Relaxed point defects in Ge2Si17 (Imma)

Each is one defect in a periodic cell, named by the atoms that it adds and removes. Nearby atoms may have rearranged, and its site needn't be the most stable one. Unless it was free, the lattice is the bulk crystal's, which may come from another functional.

One Ge vacancy (Ge35Si306, charge -2), loosely relaxed in r2SCAN:
341
Lattice="11.5953 0 0 0 11.5969 0 5.7976 5.7985 51.9341" pbc="T T T"
Ge 11.596 4.651 0.695
Ge 3.849 4.82 0.727
Ge 7.746 4.818 0.727
Ge 3.849 8.711 0.73
Ge 7.745 8.711 0.728
Ge 11.597 8.88 0.692
Ge 3.687 0.968 0.759
Ge 7.907 0.967 0.758
Ge 10.089 0.936 2.144
Ge 1.502 0.997 2.139
Ge 5.798 0.965 2.152
Ge 1.91 4.807 2.188
Ge 5.798 4.823 2.17
Ge 9.686 4.792 2.187
Ge 1.909 8.738 2.189
Ge 5.798 8.703 2.172
Ge 9.687 8.721 2.186
Si 1.902 2.876 3.601
Si 5.801 2.887 3.575
Si 9.709 2.852 3.583
Si 1.912 6.771 3.559
Si 5.796 6.763 3.568
Si 9.682 6.758 3.559
Si 5.793 10.641 3.575
Si 1.884 10.68 3.582
Si 9.691 10.651 3.602
Si 3.86 2.884 4.919
Si 7.748 2.874 4.907
Si 3.854 6.767 4.908
Si 7.739 6.765 4.908
Si 11.595 6.765 4.936
Si 7.733 10.646 4.92
Si 3.845 10.656 4.907
Si 11.597 2.923 4.979
Si 11.592 10.608 4.98
Si 3.866 0.968 6.291
Si 7.726 0.966 6.291
Si 11.593 0.967 6.306
Si 3.859 4.83 6.268
Si 7.74 4.824 6.26
Si 11.594 4.849 6.314
Si 3.851 8.707 6.261
Si 7.733 8.701 6.269
Si 11.594 8.681 6.314
Si 5.796 0.967 7.647
Si 1.94 4.838 7.647
Si 5.799 4.831 7.62
Si 9.653 4.838 7.647
Si 1.938 8.694 7.648
Si 5.791 8.7 7.62
Si 9.652 8.694 7.648
Si 1.934 0.968 7.65
Si 9.657 0.967 7.651
Si 1.935 2.903 9.001
Si 5.797 2.905 8.993
Si 9.658 2.903 9.001
Si 1.941 6.765 9.005
Si 5.797 6.766 8.982
Si 9.651 6.766 9.005
Si 1.934 10.63 9.001
Si 5.796 10.626 8.993
Si 9.658 10.629 9.002
Si 3.867 2.903 10.355
Si 7.726 2.903 10.355
Si 11.594 2.903 10.354
Si 3.872 6.765 10.355
Si 7.721 6.767 10.355
Si 11.594 6.766 10.352
Si 3.867 10.629 10.355
Si 7.726 10.629 10.356
Si 11.594 10.63 10.355
Si 3.868 4.834 11.714
Si 7.725 4.834 11.713
Si 11.594 4.835 11.711
Si 3.868 8.698 11.713
Si 7.725 8.698 11.714
Si 11.594 8.697 11.711
Si 3.867 12.564 11.71
Si 7.725 12.565 11.71
Si 11.594 12.565 11.709
Si 1.933 4.835 13.068
Si 5.797 4.833 13.074
Si 9.66 4.835 13.067
Si 1.932 8.697 13.067
Si 5.796 8.699 13.074
Si 9.661 8.698 13.068
Si 1.932 12.565 13.066
Si 5.796 12.564 13.071
Si 9.66 12.564 13.065
Si 1.932 2.901 14.424
Si 5.797 2.899 14.429
Si 9.661 2.901 14.423
Si 1.932 6.766 14.426
Si 5.797 6.766 14.429
Si 9.661 6.766 14.426
Si 1.933 10.632 14.423
Si 5.796 10.632 14.429
Si 9.661 10.632 14.424
Si 3.864 2.899 15.784
Si 7.73 2.899 15.784
Si 11.594 2.899 15.781
Si 3.864 6.765 15.785
Si 7.73 6.765 15.785
Si 11.594 6.765 15.783
Si 3.863 10.631 15.785
Si 7.73 10.631 15.784
Si 11.594 10.631 15.781
Si 3.865 4.832 17.141
Si 7.731 4.832 17.142
Si 11.595 4.831 17.14
Si 3.864 8.698 17.142
Si 7.731 8.698 17.142
Si 11.595 8.698 17.14
Si 3.864 12.564 17.142
Si 7.731 12.563 17.142
Si 11.595 12.563 17.139
Si 5.797 4.831 18.498
Si 9.663 4.831 18.498
Si 13.527 4.832 18.498
Si 5.798 8.697 18.499
Si 9.663 8.697 18.498
Si 13.527 8.697 18.498
Si 5.798 12.563 18.498
Si 9.664 12.562 18.499
Si 13.526 12.563 18.498
Si 5.797 2.899 19.856
Si 9.662 2.898 19.856
Si 13.527 2.899 19.856
Si 5.797 6.764 19.856
Si 9.663 6.764 19.856
Si 13.527 6.764 19.856
Si 5.797 10.63 19.856
Si 9.662 10.63 19.856
Si 13.527 10.63 19.856
Si 3.864 2.899 21.214
Si 7.729 2.899 21.214
Si 11.595 2.899 21.214
Si 3.864 6.765 21.214
Si 7.729 6.765 21.213
Si 11.594 6.765 21.214
Si 3.864 10.63 21.213
Si 7.73 10.63 21.214
Si 11.595 10.63 21.214
Si 3.865 4.832 22.571
Si 7.73 4.832 22.571
Si 11.595 4.832 22.572
Si 3.865 8.698 22.572
Si 7.73 8.698 22.571
Si 11.595 8.698 22.572
Si 3.865 12.563 22.571
Si 7.73 12.563 22.572
Si 11.595 12.563 22.572
Si 5.797 4.832 23.929
Si 9.662 4.832 23.929
Si 13.528 4.832 23.929
Si 5.797 8.698 23.929
Si 9.662 8.698 23.93
Si 13.528 8.698 23.93
Si 5.797 12.564 23.929
Si 9.662 12.564 23.929
Si 13.528 12.564 23.929
Si 5.798 2.9 25.287
Si 9.663 2.9 25.287
Si 13.528 2.9 25.287
Si 5.798 6.765 25.287
Si 9.662 6.765 25.287
Si 13.528 6.765 25.287
Si 5.797 10.631 25.287
Si 9.663 10.631 25.287
Si 13.528 10.631 25.287
Si 3.865 6.765 26.645
Si 7.73 6.765 26.645
Si 11.595 6.765 26.645
Si 3.865 10.63 26.645
Si 7.73 10.63 26.645
Si 11.595 10.63 26.645
Si 3.865 14.496 26.645
Si 7.73 14.496 26.645
Si 11.595 14.496 26.645
Si 3.865 4.832 28.002
Si 7.731 4.832 28.003
Si 11.596 4.832 28.003
Si 3.866 8.698 28.003
Si 7.731 8.698 28.003
Si 11.596 8.698 28.003
Si 3.865 12.563 28.003
Si 7.731 12.563 28.003
Si 11.596 12.563 28.003
Si 5.798 4.833 29.36
Si 9.663 4.833 29.36
Si 13.528 4.833 29.36
Si 5.798 8.698 29.36
Si 9.663 8.698 29.36
Si 13.528 8.698 29.36
Si 5.798 12.564 29.36
Si 9.663 12.564 29.361
Si 13.528 12.564 29.361
Si 5.798 6.766 30.718
Si 9.663 6.765 30.718
Si 13.529 6.766 30.718
Si 5.799 10.631 30.718
Si 9.663 10.631 30.718
Si 13.529 10.631 30.719
Si 5.798 14.497 30.718
Si 9.663 14.497 30.718
Si 13.528 14.497 30.718
Si 3.866 6.766 32.076
Si 7.731 6.766 32.076
Si 11.596 6.766 32.075
Si 3.866 10.632 32.076
Si 7.731 10.632 32.076
Si 11.596 10.632 32.076
Si 3.866 14.497 32.076
Si 7.731 14.497 32.076
Si 11.596 14.498 32.076
Si 3.865 4.833 33.433
Si 7.73 4.833 33.433
Si 11.595 4.833 33.433
Si 3.865 8.698 33.433
Si 7.73 8.698 33.433
Si 11.595 8.698 33.433
Si 3.865 12.565 33.433
Si 7.73 12.564 33.433
Si 11.595 12.565 33.433
Si 5.797 4.833 34.791
Si 9.663 4.833 34.791
Si 13.528 4.833 34.79
Si 5.798 8.698 34.791
Si 9.662 8.698 34.79
Si 13.528 8.698 34.79
Si 5.797 12.564 34.79
Si 9.663 12.564 34.79
Si 13.528 12.564 34.79
Si 5.798 6.765 36.149
Si 9.663 6.766 36.148
Si 13.529 6.765 36.148
Si 5.798 10.63 36.147
Si 9.662 10.631 36.147
Si 13.528 10.63 36.147
Si 5.798 14.497 36.147
Si 9.663 14.497 36.147
Si 13.528 14.497 36.147
Si 7.73 6.764 37.507
Si 11.596 6.765 37.505
Si 15.461 6.764 37.507
Si 7.73 10.629 37.505
Si 11.595 10.63 37.503
Si 15.46 10.629 37.505
Si 7.73 14.497 37.505
Si 11.595 14.496 37.504
Si 15.461 14.497 37.505
Si 7.731 4.831 38.865
Si 11.596 4.832 38.862
Si 15.461 4.831 38.865
Si 7.731 8.698 38.864
Si 11.596 8.698 38.862
Si 15.461 8.698 38.865
Si 7.73 12.563 38.86
Si 11.595 12.563 38.859
Si 15.462 12.563 38.86
Si 5.798 4.83 40.223
Si 9.665 4.83 40.221
Si 13.527 4.83 40.221
Si 5.799 8.698 40.223
Si 9.665 8.697 40.221
Si 13.527 8.698 40.221
Si 5.798 12.563 40.218
Si 9.663 12.563 40.215
Si 13.529 12.562 40.215
Si 5.798 6.764 41.579
Si 9.665 6.764 41.577
Si 13.525 6.764 41.577
Si 5.798 10.633 41.579
Si 9.664 10.633 41.575
Si 13.527 10.634 41.576
Si 5.798 14.492 41.58
Si 9.665 14.492 41.576
Si 13.527 14.491 41.575
Si 7.733 6.765 42.934
Si 11.595 6.765 42.938
Si 15.457 6.764 42.933
Si 7.734 10.632 42.933
Si 11.595 10.639 42.934
Si 15.458 10.632 42.933
Si 7.733 14.493 42.934
Si 11.596 14.487 42.935
Si 15.457 14.493 42.934
Si 7.733 8.7 44.288
Si 11.595 8.707 44.284
Si 15.458 8.699 44.288
Si 7.735 12.563 44.295
Si 11.595 12.562 44.308
Si 15.456 12.562 44.295
Si 7.733 16.426 44.288
Si 11.596 16.419 44.284
Si 15.458 16.426 44.287
Si 5.797 8.699 45.638
Si 9.667 8.705 45.642
Si 13.523 8.705 45.642
Si 5.798 12.563 45.641
Si 5.797 16.427 45.638
Si 9.667 16.421 45.642
Si 13.524 16.42 45.642
Si 9.659 12.567 45.67
Si 13.531 12.56 45.668
Si 5.796 6.765 46.987
Si 9.678 6.764 46.978
Si 13.509 6.765 46.978
Si 5.797 10.633 46.996
Si 9.659 10.625 47.022
Si 13.536 10.619 47.029
Si 5.797 14.493 46.997
Si 9.652 14.509 47.031
Si 13.53 14.502 47.022
Si 7.753 6.768 48.308
Si 11.594 6.766 48.349
Si 15.434 6.764 48.307
Si 7.713 10.628 48.362
Si 11.596 10.622 48.375
Si 15.485 10.612 48.375
Si 7.703 14.518 48.377
Si 11.593 14.508 48.375
Si 15.475 14.501 48.361
Ge 7.698 8.673 49.741
Ge 15.488 16.457 49.74
Ge 11.599 8.68 49.78
Ge 15.516 8.653 49.762
Ge 7.714 12.569 49.763
Ge 11.592 12.565 49.77
Ge 15.471 12.561 49.761
Ge 7.676 16.478 49.764
Ge 11.589 16.45 49.781
Ge 9.634 8.678 51.209
Ge 13.567 8.677 51.208
Ge 5.794 12.564 51.243
Ge 9.652 12.565 51.222
Ge 13.534 12.563 51.222
Ge 13.555 16.45 51.21
Ge 9.623 16.45 51.213
Ge 5.828 8.246 51.277
Ge 5.763 16.882 51.273

One Ge vacancy (Ge35Si306, charge -1, atomic moments summing to 0.5 μB), loosely relaxed in r2SCAN:
341
Lattice="11.5953 0 0 0 11.5969 0 5.7976 5.7985 51.9341" pbc="T T T"
Ge 11.598 4.66 0.694
Ge 3.85 4.821 0.727
Ge 7.745 4.819 0.726
Ge 3.85 8.709 0.729
Ge 7.744 8.71 0.728
Ge 11.595 8.871 0.692
Ge 3.695 0.969 0.757
Ge 7.899 0.965 0.755
Ge 10.078 0.931 2.145
Ge 1.513 1.002 2.14
Ge 5.798 0.965 2.158
Ge 1.912 4.811 2.188
Ge 5.798 4.825 2.17
Ge 9.686 4.794 2.185
Ge 1.909 8.737 2.187
Ge 5.798 8.702 2.172
Ge 9.685 8.717 2.186
Si 1.905 2.881 3.603
Si 5.802 2.89 3.575
Si 9.71 2.852 3.581
Si 1.911 6.773 3.561
Si 5.796 6.763 3.568
Si 9.682 6.757 3.562
Si 5.792 10.638 3.575
Si 9.688 10.646 3.604
Si 1.883 10.679 3.581
Si 3.863 2.885 4.921
Si 7.749 2.873 4.908
Si 3.854 6.767 4.908
Si 7.738 6.764 4.908
Si 11.595 6.765 4.937
Si 7.731 10.646 4.922
Si 3.844 10.658 4.908
Si 11.597 2.922 4.98
Si 11.592 10.608 4.98
Si 3.865 0.969 6.293
Si 7.726 0.966 6.293
Si 11.593 0.967 6.308
Si 3.858 4.831 6.268
Si 7.741 4.823 6.26
Si 11.594 4.849 6.314
Si 3.849 8.708 6.26
Si 7.734 8.7 6.269
Si 11.594 8.682 6.315
Si 5.796 0.967 7.648
Si 1.94 4.837 7.648
Si 5.8 4.83 7.618
Si 9.653 4.837 7.648
Si 1.938 8.695 7.649
Si 5.791 8.702 7.618
Si 9.653 8.695 7.648
Si 1.934 0.968 7.652
Si 9.657 0.967 7.653
Si 1.935 2.903 9.002
Si 5.797 2.906 8.994
Si 9.658 2.903 9.002
Si 1.94 6.765 9.005
Si 5.797 6.766 8.979
Si 9.652 6.766 9.005
Si 1.934 10.63 9.002
Si 5.796 10.626 8.994
Si 9.658 10.629 9.003
Si 3.867 2.903 10.356
Si 7.726 2.903 10.356
Si 11.594 2.903 10.354
Si 3.873 6.766 10.354
Si 7.72 6.767 10.355
Si 11.594 6.766 10.352
Si 3.867 10.629 10.356
Si 7.725 10.629 10.356
Si 11.594 10.63 10.356
Si 3.869 4.834 11.714
Si 7.725 4.835 11.713
Si 11.594 4.835 11.712
Si 3.868 8.697 11.713
Si 7.724 8.698 11.714
Si 11.594 8.697 11.712
Si 3.867 12.564 11.711
Si 7.725 12.565 11.711
Si 11.594 12.565 11.71
Si 1.933 4.835 13.068
Si 5.797 4.833 13.075
Si 9.66 4.835 13.068
Si 1.933 8.698 13.068
Si 5.796 8.699 13.075
Si 9.66 8.698 13.068
Si 1.932 12.565 13.067
Si 5.796 12.564 13.072
Si 9.66 12.564 13.066
Si 1.933 2.901 14.425
Si 5.797 2.899 14.43
Si 9.66 2.901 14.424
Si 1.932 6.766 14.427
Si 5.797 6.766 14.431
Si 9.661 6.766 14.427
Si 1.933 10.632 14.425
Si 5.797 10.632 14.43
Si 9.661 10.632 14.425
Si 3.864 2.899 15.785
Si 7.73 2.899 15.786
Si 11.594 2.9 15.782
Si 3.864 6.765 15.786
Si 7.73 6.765 15.787
Si 11.594 6.765 15.785
Si 3.864 10.632 15.786
Si 7.73 10.631 15.786
Si 11.594 10.63 15.782
Si 3.865 4.832 17.143
Si 7.731 4.832 17.143
Si 11.595 4.831 17.141
Si 3.864 8.698 17.143
Si 7.731 8.698 17.143
Si 11.595 8.698 17.141
Si 3.864 12.564 17.144
Si 7.731 12.563 17.143
Si 11.595 12.563 17.14
Si 5.797 4.831 18.5
Si 9.663 4.831 18.5
Si 13.527 4.832 18.5
Si 5.797 8.697 18.5
Si 9.663 8.697 18.5
Si 13.527 8.697 18.5
Si 5.798 12.563 18.5
Si 9.664 12.563 18.5
Si 13.526 12.563 18.5
Si 5.797 2.899 19.858
Si 9.662 2.898 19.858
Si 13.527 2.899 19.858
Si 5.797 6.764 19.857
Si 9.663 6.764 19.858
Si 13.527 6.764 19.858
Si 5.797 10.63 19.858
Si 9.663 10.63 19.858
Si 13.527 10.63 19.858
Si 3.864 2.899 21.215
Si 7.73 2.899 21.215
Si 11.595 2.899 21.216
Si 3.864 6.765 21.215
Si 7.729 6.765 21.215
Si 11.595 6.765 21.216
Si 3.864 10.63 21.215
Si 7.73 10.63 21.215
Si 11.595 10.63 21.216
Si 3.865 4.832 22.573
Si 7.73 4.832 22.573
Si 11.595 4.832 22.573
Si 3.865 8.698 22.573
Si 7.73 8.698 22.573
Si 11.595 8.697 22.573
Si 3.865 12.563 22.573
Si 7.73 12.563 22.573
Si 11.595 12.563 22.573
Si 5.797 4.832 23.93
Si 9.662 4.832 23.93
Si 13.528 4.832 23.931
Si 5.798 8.698 23.93
Si 9.662 8.698 23.931
Si 13.528 8.698 23.931
Si 5.797 12.564 23.93
Si 9.662 12.564 23.931
Si 13.528 12.564 23.93
Si 5.798 2.9 25.288
Si 9.663 2.899 25.288
Si 13.528 2.899 25.288
Si 5.798 6.765 25.287
Si 9.662 6.765 25.288
Si 13.528 6.765 25.288
Si 5.797 10.631 25.287
Si 9.663 10.631 25.288
Si 13.528 10.631 25.288
Si 3.865 6.765 26.645
Si 7.73 6.765 26.645
Si 11.595 6.765 26.645
Si 3.865 10.63 26.645
Si 7.73 10.63 26.645
Si 11.596 10.63 26.645
Si 3.865 14.496 26.645
Si 7.73 14.496 26.645
Si 11.595 14.496 26.645
Si 3.865 4.832 28.002
Si 7.73 4.832 28.003
Si 11.596 4.832 28.002
Si 3.866 8.698 28.002
Si 7.731 8.698 28.003
Si 11.596 8.698 28.003
Si 3.865 12.563 28.002
Si 7.731 12.563 28.003
Si 11.596 12.563 28.003
Si 5.798 4.833 29.36
Si 9.663 4.833 29.359
Si 13.528 4.833 29.36
Si 5.798 8.698 29.36
Si 9.663 8.698 29.36
Si 13.528 8.698 29.359
Si 5.798 12.564 29.36
Si 9.663 12.564 29.36
Si 13.528 12.564 29.36
Si 5.798 6.766 30.717
Si 9.663 6.765 30.717
Si 13.529 6.766 30.717
Si 5.799 10.631 30.717
Si 9.663 10.631 30.717
Si 13.529 10.631 30.718
Si 5.798 14.497 30.716
Si 9.663 14.497 30.717
Si 13.528 14.497 30.717
Si 3.866 6.766 32.074
Si 7.731 6.766 32.074
Si 11.596 6.766 32.074
Si 3.866 10.632 32.075
Si 7.731 10.632 32.075
Si 11.596 10.632 32.075
Si 3.866 14.497 32.074
Si 7.731 14.497 32.074
Si 11.596 14.498 32.074
Si 3.865 4.833 33.431
Si 7.73 4.833 33.432
Si 11.595 4.833 33.432
Si 3.865 8.698 33.432
Si 7.73 8.698 33.432
Si 11.595 8.698 33.431
Si 3.865 12.565 33.431
Si 7.73 12.565 33.432
Si 11.595 12.565 33.432
Si 5.798 4.834 34.789
Si 9.663 4.833 34.789
Si 13.528 4.834 34.789
Si 5.798 8.698 34.789
Si 9.662 8.698 34.789
Si 13.528 8.698 34.789
Si 5.797 12.564 34.789
Si 9.663 12.564 34.789
Si 13.528 12.564 34.789
Si 5.798 6.765 36.148
Si 9.663 6.765 36.147
Si 13.529 6.766 36.147
Si 5.798 10.63 36.146
Si 9.662 10.631 36.146
Si 13.528 10.63 36.146
Si 5.798 14.497 36.146
Si 9.663 14.497 36.146
Si 13.528 14.497 36.145
Si 7.731 6.765 37.507
Si 11.596 6.765 37.504
Si 15.46 6.764 37.507
Si 7.73 10.63 37.504
Si 11.595 10.63 37.502
Si 15.461 10.63 37.504
Si 7.73 14.497 37.503
Si 11.595 14.497 37.502
Si 15.461 14.497 37.503
Si 7.731 4.831 38.864
Si 11.596 4.832 38.861
Si 15.461 4.831 38.864
Si 7.731 8.698 38.864
Si 11.596 8.698 38.861
Si 15.461 8.698 38.864
Si 7.73 12.563 38.859
Si 11.595 12.563 38.858
Si 15.462 12.563 38.859
Si 5.798 4.83 40.223
Si 9.665 4.83 40.22
Si 13.527 4.83 40.221
Si 5.799 8.698 40.223
Si 9.665 8.698 40.221
Si 13.527 8.698 40.22
Si 5.798 12.563 40.218
Si 9.663 12.563 40.215
Si 13.528 12.562 40.214
Si 5.798 6.764 41.579
Si 9.665 6.763 41.576
Si 13.525 6.764 41.576
Si 5.798 10.633 41.578
Si 9.664 10.633 41.575
Si 13.526 10.633 41.575
Si 5.798 14.492 41.579
Si 9.665 14.492 41.576
Si 13.526 14.491 41.575
Si 7.733 6.764 42.933
Si 11.595 6.765 42.937
Si 15.457 6.765 42.933
Si 7.734 10.632 42.933
Si 11.595 10.639 42.935
Si 15.458 10.632 42.932
Si 7.733 14.493 42.933
Si 11.596 14.487 42.936
Si 15.457 14.492 42.933
Si 7.733 8.7 44.287
Si 11.595 8.706 44.284
Si 15.457 8.7 44.287
Si 7.736 12.563 44.294
Si 11.595 12.562 44.31
Si 15.455 12.562 44.294
Si 7.733 16.426 44.287
Si 11.596 16.42 44.284
Si 15.458 16.426 44.286
Si 5.797 8.699 45.637
Si 9.667 8.705 45.641
Si 13.524 8.705 45.642
Si 5.798 12.563 45.639
Si 5.797 16.426 45.637
Si 9.667 16.421 45.641
Si 13.524 16.42 45.641
Si 9.658 12.568 45.671
Si 13.532 12.559 45.67
Si 5.796 6.765 46.985
Si 9.677 6.765 46.978
Si 13.51 6.764 46.977
Si 5.798 10.632 46.994
Si 9.66 10.624 47.021
Si 13.536 10.618 47.03
Si 5.796 14.493 46.994
Si 9.652 14.51 47.031
Si 13.529 14.502 47.022
Si 7.751 6.769 48.308
Si 11.594 6.766 48.347
Si 15.436 6.763 48.307
Si 7.714 10.632 48.359
Si 11.596 10.623 48.375
Si 15.486 10.612 48.374
Si 7.702 14.518 48.375
Si 11.592 14.507 48.375
Si 15.475 14.498 48.359
Ge 7.7 8.678 49.738
Ge 15.485 16.452 49.737
Ge 11.6 8.68 49.777
Ge 15.516 8.653 49.762
Ge 7.716 12.57 49.762
Ge 11.592 12.565 49.769
Ge 15.469 12.56 49.76
Ge 7.676 16.477 49.764
Ge 11.588 16.451 49.778
Ge 9.636 8.68 51.207
Ge 13.567 8.679 51.208
Ge 5.794 12.564 51.238
Ge 9.653 12.565 51.222
Ge 13.533 12.564 51.221
Ge 9.624 16.449 51.213
Ge 13.552 16.447 51.208
Ge 5.832 8.257 51.278
Ge 5.759 16.871 51.274
